Relaxed structures from a DFT study of Sr in place of Hf at the 180° domain wall on (010) in polar orthorhombic (Pca21) Hf0.5Zr0.5O2

They can include metastable forms and reference structures, such as a clean host or a free molecule. Learned potentials proposed many of the starting structures, and made any amorphous part.

The defect with the wall at one place (Hf27O112SrZr28, charge -2), relaxed in r2SCAN+rVV10:
168
Lattice="5.0629 5.2509 0 -5.0629 5.2509 0 0.001 0.0001 35.2089" pbc="T T T"
O -1.307 1.378 0.264
O -3.855 6.494 0.267
O 1.208 6.496 0.266
O -1.307 6.63 0.263
Hf -0.004 2.8 1.16
Zr -2.537 5.073 1.163
Zr 2.526 5.073 1.163
Hf -0.004 8.052 1.161
O 1.881 3.267 2.134
O 1.881 8.519 2.134
O -0.641 4.554 2.162
O -0.641 9.805 2.162
O -0.616 1.933 2.906
O -3.16 5.892 2.93
O 1.902 5.892 2.929
O -0.616 7.184 2.906
Hf 0.032 0.169 3.864
Hf 0.032 5.42 3.863
Zr -2.5 7.7 3.855
Zr 2.563 7.7 3.855
O -1.228 3.856 4.824
O -3.774 4.008 4.821
O 1.288 4.008 4.821
O -1.228 9.107 4.824
O 1.293 1.383 5.247
O -1.223 6.481 5.244
O 3.84 6.481 5.244
O 1.293 6.634 5.246
Hf 0.035 2.794 6.189
Zr -2.497 5.075 6.195
Zr 2.566 5.075 6.195
Hf 0.035 8.045 6.189
O 1.909 3.267 7.137
O 1.91 8.518 7.137
O -0.609 4.557 7.162
O -0.608 9.808 7.161
O -0.622 1.931 7.907
O -3.163 5.89 7.935
O 1.9 5.89 7.934
O -0.622 7.182 7.907
Hf 0.017 0.174 8.892
Hf 0.017 5.425 8.892
Zr -2.516 7.697 8.887
Zr 2.547 7.697 8.887
O 1.234 3.871 9.801
O -1.281 3.999 9.805
O 3.782 4 9.803
O 1.234 9.122 9.801
O 1.267 1.368 10.252
O -1.248 6.503 10.254
O 3.815 6.503 10.255
O 1.267 6.619 10.252
Hf -0.025 2.8 11.201
Zr -2.554 5.07 11.208
Zr 2.509 5.07 11.208
Hf -0.025 8.05 11.2
O -1.906 3.262 12.124
O -1.907 8.512 12.121
O 0.615 9.811 12.15
O 0.618 4.559 12.152
O 0.618 1.925 12.895
O -1.898 5.9 12.917
O 3.167 5.899 12.917
O 0.621 7.174 12.892
Hf -0.026 0.164 13.904
Hf -0.027 5.417 13.904
Zr -2.558 7.705 13.9
Zr 2.507 7.701 13.9
O 1.22 3.85 14.825
O -1.296 4.015 14.818
O 3.765 4.015 14.812
O 1.222 9.097 14.812
O -1.269 1.384 15.239
O -3.814 6.479 15.228
O 1.249 6.472 15.227
O -1.269 6.637 15.232
Hf -0.019 2.791 16.235
Zr -2.557 5.076 16.245
Hf -0.019 8.043 16.233
Zr 2.514 5.075 16.25
O -1.872 3.274 17.145
O -1.871 8.521 17.145
O 0.628 9.814 17.148
O 0.658 4.537 17.192
O 0.674 1.903 17.887
O -1.825 5.916 17.907
O 3.228 5.898 17.929
O 0.696 7.137 17.867
Hf 0.015 5.428 18.939
Zr -2.52 7.708 18.934
Zr 2.567 7.694 18.931
Hf 0.029 0.149 18.95
O 1.289 9.102 19.695
O -1.243 3.998 19.824
O 3.815 3.989 19.841
O 1.274 3.874 19.852
O -3.759 6.501 20.226
O -1.236 6.637 20.248
O -1.227 1.356 20.303
O 1.278 6.522 20.263
Hf 0.017 2.809 21.269
Zr -2.487 5.061 21.266
Zr 2.51 5.08 21.287
Hf 0.016 8.066 21.253
O -4.287 4.533 21.949
O 0.567 4.654 22.141
O -1.823 3.271 22.228
O -1.784 8.619 22.255
O 0.811 2.095 22.892
O -1.873 5.916 23.004
O 2.852 5.952 23.012
O 0.541 7.297 23.051
Sr -0.018 0.099 23.91
Hf 0.01 5.438 23.959
Zr -2.522 7.703 24.005
Zr 2.506 7.714 24.013
O 1.224 3.915 24.916
O -1.255 4.023 24.945
O 3.7 3.875 25.103
O 1.325 8.999 25.136
O 1.214 6.458 25.379
O -1.243 6.571 25.378
O 1.335 1.388 25.522
O -1.36 1.455 25.468
Hf -0.008 2.802 26.296
Zr -2.554 5.087 26.317
Zr 2.515 5.085 26.311
Hf -0.036 8.014 26.338
O -1.822 3.343 27.384
O 0.681 4.535 27.358
O -1.838 8.562 27.425
O 0.647 9.8 27.376
O 0.595 1.944 28.111
O -1.882 5.919 28.099
O 3.159 5.912 28.112
O 0.648 7.164 28.081
Hf -0.063 0.173 29.015
Hf -0.049 5.414 29.012
Zr -2.598 7.705 29.023
Zr 2.496 7.714 29.004
O 1.216 3.86 30.042
O -1.293 4.026 30.047
O 1.222 9.102 30.036
O 3.766 4.027 30.057
O 1.18 6.473 30.447
O -1.331 6.646 30.448
O -1.337 1.404 30.456
O -3.885 6.469 30.461
Hf -0.056 2.793 31.359
Zr -2.589 5.083 31.36
Zr 2.473 5.089 31.361
Hf -0.055 8.044 31.352
O -1.92 3.28 32.36
O 3.139 3.277 32.359
O 0.598 4.546 32.385
O 0.6 9.794 32.385
O 0.588 1.938 33.125
O 0.591 7.187 33.121
O -1.932 5.888 33.151
O 3.132 5.888 33.152
Hf -0.049 0.176 34.061
Hf -0.05 5.428 34.061
Zr -2.579 7.698 34.051
Zr 2.483 7.697 34.053
O -1.273 3.881 35.021
O -3.821 3.992 35.025
O 1.242 3.993 35.024
O -1.273 9.132 35.021

The defect with the wall at one place (Hf27O112SrZr28, charge -2), relaxed in r2SCAN+rVV10:
168
Lattice="5.0629 5.2509 0 -5.0629 5.2509 0 0.001 0.0001 35.2089" pbc="T T T"
O -1.206 1.367 0.202
O -3.753 6.502 0.204
O 1.31 6.502 0.204
O -1.206 6.618 0.201
Hf 0.087 2.799 1.15
Hf 0.087 8.05 1.149
Zr -2.447 5.069 1.157
Zr 2.616 5.07 1.157
O -3.094 3.26 2.071
O 1.968 3.261 2.073
O -0.556 4.558 2.101
O -0.553 9.811 2.099
O -0.555 1.924 2.844
O -0.558 7.173 2.841
O -3.105 5.898 2.866
O 1.961 5.899 2.866
Zr -2.444 7.7 3.849
Zr 2.62 7.704 3.849
Hf 0.089 0.164 3.854
Hf 0.089 5.416 3.853
O -1.157 3.849 4.774
O -3.702 4.014 4.762
O 1.359 4.015 4.767
O -1.159 9.097 4.761
O 1.332 1.383 5.188
O -1.186 6.472 5.176
O 3.877 6.479 5.177
O 1.332 6.637 5.181
Hf 0.082 2.79 6.184
Zr -2.451 5.075 6.199
Zr 2.619 5.076 6.194
Hf 0.082 8.042 6.183
O -3.129 3.269 7.094
O 1.935 3.273 7.095
O -0.595 4.537 7.141
O -0.565 9.813 7.097
O -0.611 1.903 7.836
O -0.632 7.137 7.816
O -3.165 5.897 7.878
O 1.889 5.916 7.856
Hf 0.034 0.148 8.899
Hf 0.048 5.427 8.889
Zr -2.504 7.693 8.88
Zr 2.583 7.708 8.883
O -1.225 9.101 9.644
O -1.21 3.873 9.801
O -3.751 3.989 9.791
O 1.306 3.997 9.774
O -1.215 6.521 10.213
O 3.823 6.5 10.175
O 1.3 6.636 10.197
O 1.291 1.356 10.252
Hf 0.047 2.809 11.218
Zr -2.446 5.079 11.236
Zr 2.551 5.06 11.215
Hf 0.047 8.065 11.202
O 4.351 4.532 11.899
O -0.504 4.654 12.091
O 1.886 3.27 12.177
O -3.215 3.366 12.204
O -0.747 2.094 12.841
O 1.937 5.914 12.954
O -2.788 5.95 12.962
O -0.478 7.296 13
Sr 0.08 0.098 13.861
Hf 0.053 5.436 13.908
Zr -2.443 7.712 13.962
Zr 2.585 7.702 13.955
O -1.161 3.914 14.865
O 1.318 4.022 14.895
O -3.637 3.873 15.053
O -1.262 8.998 15.085
O -1.152 6.457 15.328
O 1.305 6.569 15.328
O -3.64 6.706 15.418
O -1.273 1.387 15.472
Hf 0.07 2.801 16.245
Zr -2.452 5.083 16.261
Zr 2.616 5.086 16.267
Hf 0.098 8.012 16.288
O 1.883 3.342 17.335
O -0.619 4.533 17.308
O -0.586 9.799 17.326
O -3.164 3.31 17.376
O 1.943 5.919 18.049
O -0.587 7.163 18.031
O -0.533 1.943 18.06
O -3.098 5.911 18.061
Hf 0.124 0.172 18.965
Hf 0.111 5.413 18.962
Zr -2.434 7.712 18.954
Zr 2.659 7.704 18.973
O -1.155 3.859 19.992
O -3.705 4.026 20.007
O 1.355 4.025 19.997
O -1.16 9.101 19.985
O -1.116 1.217 20.411
O -1.118 6.472 20.397
O 1.393 6.645 20.397
O -3.664 6.654 20.405
Hf 0.118 2.792 21.309
Zr -2.411 5.088 21.311
Zr 2.651 5.081 21.309
Hf 0.116 8.043 21.301
O -3.078 3.276 22.308
O 1.982 3.278 22.309
O -0.536 4.544 22.335
O -0.538 9.792 22.334
O -0.526 1.936 23.075
O -3.07 5.887 23.102
O 1.994 5.887 23.1
O -0.53 7.186 23.07
Hf 0.111 0.174 24.01
Hf 0.112 5.427 24.01
Zr -2.421 7.696 24.002
Zr 2.641 7.697 24.001
O -3.728 3.88 24.971
O 1.335 3.88 24.971
O -1.18 3.992 24.974
O -1.18 9.242 24.974
O -1.147 1.242 25.425
O -1.147 6.495 25.424
O -3.695 6.628 25.422
O 1.368 6.628 25.422
Hf 0.065 2.799 26.318
Zr -2.465 5.072 26.321
Zr 2.598 5.072 26.322
Hf 0.065 8.05 26.319
O -1.82 3.266 27.292
O -4.361 4.553 27.32
O 0.702 4.553 27.32
O -1.819 8.518 27.292
O 0.677 1.932 28.064
O -1.841 5.891 28.088
O 3.221 5.891 28.088
O 0.677 7.183 28.064
Hf 0.03 0.168 29.022
Hf 0.03 5.419 29.022
Zr -2.501 7.699 29.014
Zr 2.562 7.699 29.014
O 1.289 3.855 29.983
O -1.227 4.007 29.979
O 3.836 4.007 29.979
O 1.289 9.106 29.983
O -1.232 1.383 30.405
O -3.778 6.48 30.402
O 1.285 6.48 30.402
O -1.232 6.633 30.405
Hf 0.027 2.794 31.347
Hf 0.027 8.044 31.347
Zr -2.504 5.074 31.353
Zr 2.559 5.074 31.353
O -1.847 3.266 32.296
O -4.392 4.556 32.32
O 0.671 4.556 32.32
O -1.847 8.517 32.296
O 0.684 1.93 33.065
O -1.838 5.89 33.092
O 3.225 5.89 33.093
O 0.684 7.181 33.065
Hf 0.045 0.173 34.05
Hf 0.045 5.424 34.05
Zr -2.484 7.696 34.045
Zr 2.579 7.696 34.046
O -1.172 3.871 34.96
O -3.719 3.999 34.962
O 1.343 3.999 34.963
O -1.172 9.121 34.959

The defect with the wall at one place (Hf27O112SrZr28, charge -2), relaxed in r2SCAN+rVV10:
168
Lattice="5.0629 5.2509 0 -5.0629 5.2509 0 0.001 0.0001 35.2089" pbc="T T T"
O -1.285 1.371 0.235
O -3.832 6.496 0.238
O 1.231 6.496 0.238
O -1.285 6.622 0.235
Hf 0.015 2.799 1.157
Zr -2.518 5.068 1.162
Zr 2.545 5.068 1.162
Hf 0.016 8.05 1.157
O 1.902 3.261 2.104
O -0.62 4.556 2.132
O 1.902 8.512 2.104
O -0.619 9.807 2.132
O -0.606 1.926 2.877
O -3.151 5.894 2.901
O 1.912 5.894 2.901
O -0.606 7.177 2.877
Hf 0.043 0.166 3.86
Hf 0.043 5.416 3.86
Zr -2.489 7.699 3.854
Zr 2.574 7.7 3.854
O -1.207 3.852 4.795
O -3.754 4.008 4.792
O 1.308 4.007 4.792
O -1.208 9.103 4.795
O 1.298 1.38 5.217
O -1.218 6.481 5.215
O 3.845 6.481 5.215
O 1.298 6.63 5.217
Hf 0.048 2.794 6.186
Zr -2.484 5.071 6.194
Zr 2.58 5.071 6.193
Hf 0.049 8.045 6.186
O -3.137 3.26 7.107
O 1.923 3.262 7.11
O -0.594 4.559 7.133
O -0.593 9.811 7.132
O -0.618 1.924 7.88
O -3.161 5.893 7.906
O 1.902 5.893 7.904
O -0.619 7.175 7.877
Hf 0.023 0.171 8.89
Hf 0.022 5.423 8.889
Zr -2.51 7.698 8.886
Zr 2.554 7.695 8.886
O 1.237 3.87 9.778
O -1.279 4.002 9.776
O 3.782 4.002 9.771
O 1.238 9.115 9.765
O 1.27 1.366 10.224
O -1.246 6.504 10.227
O 3.817 6.504 10.233
O 1.271 6.611 10.223
Hf -0.017 2.8 11.198
Zr -2.552 5.068 11.208
Zr 2.519 5.067 11.212
Hf -0.016 8.051 11.196
O -1.905 3.254 12.086
O 0.627 4.555 12.135
O -1.903 8.501 12.086
O 0.599 9.832 12.092
O 0.627 1.923 12.876
O -1.869 5.898 12.893
O 3.184 5.88 12.915
O 0.648 7.155 12.855
Hf 0.016 0.153 13.914
Hf 0.003 5.43 13.904
Zr -2.532 7.704 13.898
Zr 2.554 7.691 13.895
O 1.282 9.11 14.65
O 1.266 3.88 14.809
O -1.25 3.99 14.783
O 3.807 3.981 14.798
O -3.768 6.505 15.193
O 1.27 6.526 15.231
O -1.246 6.631 15.216
O -1.236 1.351 15.27
Hf 0.01 2.808 16.23
Zr -2.494 5.058 16.226
Zr 2.502 5.079 16.248
Hf 0.009 8.065 16.213
O -4.296 4.532 16.907
O 0.559 4.653 17.1
O -1.831 3.269 17.188
O -1.792 8.618 17.214
O 0.803 2.095 17.854
O -1.881 5.912 17.966
O 2.844 5.948 17.975
O 0.534 7.297 18.012
Sr -0.021 0.097 18.871
Hf 0.006 5.436 18.919
Zr -2.525 7.701 18.965
Zr 2.502 7.711 18.973
O 1.221 3.913 19.876
O -1.257 4.021 19.905
O 3.697 3.872 20.064
O 1.323 8.998 20.097
O 1.212 6.456 20.338
O -1.244 6.569 20.339
O -1.362 1.454 20.429
O 1.334 1.386 20.482
Hf -0.008 2.8 21.255
Zr -2.554 5.086 21.277
Zr 2.514 5.083 21.272
Hf -0.036 8.011 21.299
O -1.816 3.344 22.347
O 0.686 4.53 22.321
O 0.654 9.796 22.34
O -1.831 8.563 22.389
O 0.653 7.16 23.039
O 0.599 1.941 23.069
O -1.877 5.919 23.057
O 3.163 5.911 23.07
Hf -0.062 0.17 23.975
Hf -0.048 5.412 23.972
Zr -2.597 7.704 23.983
Zr 2.497 7.713 23.963
O 1.22 3.853 25.01
O -1.288 4.03 25.015
O 3.771 4.031 25.026
O 1.226 9.095 25.003
O -1.335 1.412 25.412
O -3.883 6.459 25.417
O 1.182 6.463 25.403
O -1.33 6.654 25.404
Hf -0.048 2.787 26.323
Zr -2.581 5.085 26.324
Zr 2.48 5.092 26.326
Hf -0.046 8.038 26.316
O -1.879 3.296 27.347
O -1.882 8.545 27.347
O 0.64 4.523 27.374
O 0.643 9.771 27.373
O 0.616 1.915 28.066
O -1.902 5.907 28.089
O 3.162 5.907 28.091
O 0.62 7.164 28.061
Hf -0.057 0.164 29.023
Hf -0.059 5.417 29.023
Zr -2.59 7.704 29.013
Zr 2.473 7.703 29.014
O 1.209 3.848 30.021
O -1.307 4.015 30.017
O 3.756 4.015 30.018
O 1.21 9.098 30.021
O -1.329 1.391 30.43
O -3.876 6.471 30.427
O 1.187 6.472 30.427
O -1.328 6.643 30.429
Hf -0.057 2.79 31.356
Zr -2.589 5.078 31.361
Zr 2.474 5.078 31.36
Hf -0.057 8.041 31.357
O -1.922 3.273 32.332
O 3.141 3.273 32.332
O 0.596 4.548 32.356
O 0.596 9.799 32.356
O 0.604 1.932 33.096
O -1.918 5.887 33.124
O 3.145 5.887 33.124
O 0.604 7.183 33.096
Hf -0.034 0.174 34.059
Hf -0.034 5.425 34.059
Zr -2.563 7.694 34.053
Zr 2.5 7.694 34.053
O -1.252 3.874 34.993
O -3.799 3.994 34.996
O 1.264 3.994 34.996
O -1.252 9.125 34.993

The defect with the wall at one place (Hf27O112SrZr28, charge -2), relaxed in r2SCAN+rVV10:
168
Lattice="5.0629 5.2509 0 -5.0629 5.2509 0 0.001 0.0001 35.2089" pbc="T T T"
O -1.276 1.372 0.235
O -3.824 6.496 0.237
O 1.239 6.496 0.237
O -1.276 6.622 0.235
Hf 0.025 2.799 1.157
Zr -2.509 5.069 1.162
Zr 2.554 5.068 1.162
Hf 0.025 8.05 1.157
O 1.91 3.262 2.107
O -0.611 4.555 2.134
O 1.91 8.513 2.107
O -0.612 9.805 2.135
O -0.595 1.924 2.875
O -3.139 5.895 2.899
O 1.924 5.895 2.899
O -0.594 7.175 2.875
Hf 0.059 0.164 3.86
Hf 0.059 5.414 3.86
Zr -2.472 7.701 3.854
Zr 2.591 7.701 3.854
O -1.189 3.846 4.801
O -3.736 4.013 4.8
O 1.327 4.013 4.8
O -1.189 9.097 4.803
O 1.315 1.387 5.213
O -1.201 6.473 5.211
O 3.862 6.472 5.211
O 1.315 6.637 5.213
Hf 0.064 2.789 6.19
Zr -2.467 5.074 6.198
Zr 2.595 5.074 6.198
Hf 0.065 8.039 6.191
O -3.146 3.276 7.134
O 1.914 3.277 7.136
O -0.604 4.541 7.158
O -0.606 9.789 7.161
O -0.621 1.902 7.86
O -3.163 5.916 7.884
O 1.902 5.914 7.886
O -0.618 7.152 7.861
Hf 0.061 0.162 8.891
Hf 0.063 5.408 8.893
Zr -2.469 7.704 8.89
Zr 2.593 7.704 8.891
O -1.171 3.841 9.806
O -3.726 4.018 9.796
O 1.342 4.016 9.81
O -1.176 9.094 9.816
O 1.312 1.385 10.219
O -1.201 6.476 10.219
O 3.861 6.476 10.223
O 1.313 6.625 10.221
Hf 0.07 2.79 11.227
Zr -2.458 5.067 11.231
Zr 2.608 5.068 11.235
Hf 0.081 8.045 11.224
O -3.083 3.232 12.076
O 1.937 3.263 12.123
O -0.573 4.555 12.157
O -0.571 9.806 12.16
O -0.6 1.906 12.902
O -3.15 5.9 12.902
O 1.906 5.886 12.929
O -0.609 7.16 12.884
Hf 0.029 5.426 13.932
Zr -2.497 7.703 13.914
Zr 2.577 7.682 13.903
Hf 0.05 0.157 13.955
O 1.272 9.089 14.637
O 1.258 3.885 14.81
O -1.262 3.991 14.792
O 3.795 3.98 14.801
O 1.289 1.388 15.219
O -1.246 6.515 15.243
O 3.823 6.497 15.299
O 1.273 6.631 15.261
Hf -0.007 2.811 16.234
Zr -2.508 5.047 16.237
Hf -0.011 8.07 16.21
Zr 2.481 5.074 16.255
O -4.365 4.581 16.85
O 0.51 4.67 17.085
O -1.888 3.253 17.175
O 3.222 3.348 17.199
O 0.747 2.126 17.89
O -1.929 5.898 17.986
O 2.791 5.924 18.005
O 0.495 7.324 18.027
Sr -0.031 0.093 18.866
Hf -0.008 5.445 18.922
Zr -2.55 7.703 18.97
Zr 2.487 7.704 18.984
O 1.209 3.924 19.881
O -1.267 4.019 19.901
O 3.685 3.87 20.061
O 1.313 9.002 20.097
O 1.198 6.463 20.345
O -1.257 6.568 20.342
O -1.37 1.449 20.433
O 1.321 1.388 20.486
Hf -0.019 2.803 21.256
Zr -2.563 5.087 21.277
Zr 2.505 5.084 21.272
Hf -0.048 8.014 21.3
O -1.829 3.345 22.344
O 0.674 4.533 22.322
O 0.641 9.799 22.338
O -1.844 8.565 22.387
O 0.641 7.165 23.042
O 0.588 1.945 23.071
O -1.888 5.92 23.059
O 3.152 5.911 23.073
Hf -0.069 0.173 23.976
Hf -0.055 5.415 23.973
Zr -2.604 7.705 23.984
Zr 2.49 7.714 23.965
O 1.215 3.856 25.011
O -1.294 4.031 25.014
O 3.765 4.032 25.026
O 1.22 9.097 25.003
O -1.341 1.413 25.414
O -3.889 6.461 25.418
O 1.177 6.465 25.404
O -1.335 6.655 25.405
Hf -0.052 2.789 26.324
Zr -2.586 5.086 26.325
Zr 2.476 5.093 26.326
Hf -0.051 8.04 26.317
O -1.883 3.298 27.347
O 3.178 3.296 27.347
O 0.637 4.524 27.374
O 0.639 9.772 27.373
O 0.615 1.917 28.066
O -1.903 5.908 28.09
O 3.161 5.908 28.092
O 0.618 7.166 28.062
Hf -0.057 0.165 29.024
Hf -0.059 5.418 29.024
Zr -2.59 7.705 29.014
Zr 2.473 7.704 29.015
O 1.211 3.85 30.021
O -1.306 4.016 30.018
O 3.757 4.016 30.018
O 1.211 9.1 30.021
O -1.327 1.393 30.43
O -3.874 6.472 30.427
O 1.189 6.473 30.427
O -1.327 6.644 30.429
Hf -0.054 2.79 31.356
Zr -2.586 5.079 31.361
Zr 2.476 5.079 31.361
Hf -0.055 8.041 31.357
O -1.918 3.274 32.333
O 3.145 3.274 32.333
O 0.601 4.548 32.356
O 0.601 9.799 32.357
O 0.61 1.932 33.096
O -1.912 5.888 33.124
O 3.151 5.888 33.124
O 0.61 7.183 33.096
Hf -0.027 0.174 34.06
Hf -0.027 5.425 34.06
Zr -2.556 7.694 34.053
Zr 2.507 7.694 34.053
O -1.243 3.874 34.994
O -3.791 3.995 34.996
O 1.272 3.995 34.996
O -1.243 9.125 34.994

The defect with the wall at one place (Hf27O112SrZr28, charge -2), relaxed in r2SCAN+rVV10:
168
Lattice="5.0629 5.2509 0 -5.0629 5.2509 0 0.001 0.0001 35.2089" pbc="T T T"
O -1.226 1.372 0.232
O -3.773 6.498 0.234
O 1.29 6.498 0.234
O -1.226 6.623 0.231
Hf 0.073 2.8 1.153
Zr -2.46 5.07 1.158
Zr 2.603 5.07 1.158
Hf 0.074 8.05 1.153
O -3.106 3.264 2.102
O 1.957 3.264 2.103
O -0.565 4.556 2.13
O -0.565 9.807 2.13
O -0.551 1.927 2.871
O -3.095 5.896 2.895
O 1.968 5.895 2.895
O -0.551 7.177 2.871
Zr -2.431 7.702 3.849
Zr 2.632 7.702 3.849
Hf 0.1 0.166 3.855
Hf 0.1 5.417 3.855
O -1.15 3.848 4.798
O -3.697 4.015 4.795
O 1.365 4.015 4.796
O -1.151 9.099 4.797
O -1.163 1.223 5.206
O -1.163 6.473 5.205
O -3.709 6.64 5.208
O 1.354 6.64 5.208
Hf 0.1 2.789 6.186
Zr -2.432 5.077 6.194
Zr 2.631 5.077 6.194
Hf 0.1 8.04 6.185
O -3.117 3.28 7.13
O 1.946 3.281 7.132
O -0.576 4.538 7.158
O -0.573 9.791 7.156
O -0.587 1.903 7.855
O -3.135 5.917 7.879
O 1.931 5.917 7.878
O -0.59 7.152 7.852
Hf 0.091 0.16 8.887
Hf 0.092 5.411 8.887
Zr -2.441 7.704 8.883
Zr 2.624 7.708 8.883
O -1.147 3.841 9.815
O -3.692 4.022 9.802
O 1.369 4.023 9.808
O -1.149 9.089 9.802
O -1.177 1.224 10.209
O -1.178 6.467 10.208
O -3.722 6.639 10.218
O 1.341 6.641 10.211
Hf 0.096 2.79 11.222
Zr -2.438 5.075 11.236
Zr 2.633 5.076 11.231
Hf 0.095 8.043 11.219
O -3.116 3.27 12.132
O 1.95 3.272 12.131
O -0.551 9.813 12.135
O -0.581 4.536 12.18
O -0.596 1.901 12.872
O -3.151 5.899 12.913
O 1.903 5.918 12.891
O -0.619 7.134 12.851
Hf 0.056 0.148 13.937
Hf 0.068 5.428 13.924
Zr -2.483 7.692 13.916
Zr 2.603 7.708 13.919
O -1.204 9.103 14.679
O -1.189 3.875 14.835
O -3.728 3.987 14.827
O 1.327 3.994 14.799
O 3.848 6.506 15.213
O 1.325 6.635 15.234
O -1.189 6.526 15.25
O -3.747 6.599 15.291
Hf 0.076 2.808 16.25
Zr 2.579 5.052 16.241
Hf 0.075 8.071 16.238
Zr -2.411 5.078 16.272
O -0.674 9.796 16.927
O -0.458 4.656 17.109
O 1.937 3.253 17.181
O -3.18 3.372 17.242
O -0.695 2.102 17.891
O -2.71 5.949 18.013
O 1.957 5.9 17.98
O -0.433 7.314 18.047
Sr -4.896 5.343 18.881
Hf 0.051 5.446 18.939
Zr -2.413 7.739 18.994
Zr 2.61 7.652 18.98
O 1.292 3.917 19.87
O -1.184 4.014 19.907
O 1.436 8.978 20.106
O -1.257 9.137 20.054
O -1.145 6.494 20.382
O 1.308 6.523 20.35
O -1.247 1.361 20.476
O -3.61 6.718 20.47
Hf 0.061 2.804 21.253
Zr -2.472 5.075 21.282
Zr 2.598 5.081 21.281
Hf 0.059 8.013 21.3
O -1.755 3.334 22.344
O 0.744 4.54 22.314
O -4.351 4.559 22.325
O -1.768 8.557 22.373
O 0.664 1.944 23.069
O -1.82 5.909 23.075
O 3.215 5.899 23.095
O 0.713 7.172 23.054
Hf 0.01 0.173 23.975
Hf 0.023 5.414 23.974
Zr -2.524 7.702 23.979
Zr 2.569 7.71 23.973
O 1.292 3.857 25.006
O -1.216 4.026 25.014
O 3.843 4.026 25.021
O 1.297 9.101 24.999
O -1.259 1.409 25.418
O -3.81 6.464 25.416
O 1.255 6.468 25.409
O -1.256 6.652 25.408
Hf 0.025 2.79 26.322
Zr -2.51 5.087 26.322
Zr 2.553 5.09 26.323
Hf 0.025 8.04 26.314
O -1.812 3.297 27.344
O -1.814 8.546 27.344
O -4.353 4.524 27.37
O 0.709 4.525 27.372
O 0.683 1.917 28.066
O -1.836 5.907 28.089
O 3.228 5.907 28.091
O 0.684 7.167 28.063
Hf 0.009 0.165 29.021
Hf 0.008 5.418 29.021
Zr -2.523 7.705 29.011
Zr 2.539 7.705 29.011
O 1.275 3.85 30.018
O -1.241 4.016 30.015
O 3.822 4.016 30.015
O 1.275 9.1 30.018
O -1.263 1.392 30.427
O -3.81 6.473 30.425
O 1.253 6.473 30.425
O -1.263 6.644 30.427
Hf 0.007 2.791 31.353
Zr -2.524 5.079 31.357
Zr 2.538 5.079 31.357
Hf 0.007 8.042 31.353
O -1.859 3.273 32.329
O -1.859 8.525 32.329
O 0.659 4.55 32.353
O 0.659 9.801 32.353
O 0.665 1.933 33.093
O -1.857 5.889 33.121
O 3.206 5.888 33.121
O 0.665 7.184 33.094
Zr -2.503 7.696 34.049
Zr 2.56 7.696 34.049
Hf 0.026 0.175 34.056
Hf 0.027 5.426 34.056
O -1.192 3.875 34.99
O -3.74 3.995 34.993
O 1.323 3.995 34.993
O -1.192 9.126 34.99
